Relaxed crystal structures

Tc2IrN (P-6m2), relaxed in r2SCAN:
{"group": "P-6m2", "cell": {"a": 2.767, "c": 7.167}, "sites": [["Ir", "1f", "2/3", "1/3", 0.5], ["Tc", "2h", "1/3", "2/3", 0.1944], ["N", "1e", "2/3", "1/3", 0]]}

Mn2OsN (P-6m2), relaxed in OFR2:
{"group": "P-6m2", "cell": {"a": 2.648, "c": 6.535}, "sites": [["Os", "1f", "2/3", "1/3", 0.5], ["Mn", "2h", "1/3", "2/3", 0.1869], ["N", "1e", "2/3", "1/3", 0]]}

Mn2OsN (P-6m2), relaxed in r2SCAN:
{"group": "P-6m2", "cell": {"a": 2.747, "c": 6.697}, "sites": [["Os", "1f", "2/3", "1/3", 0.5], ["Mn", "2h", "1/3", "2/3", 0.1887], ["N", "1e", "2/3", "1/3", 0]]}
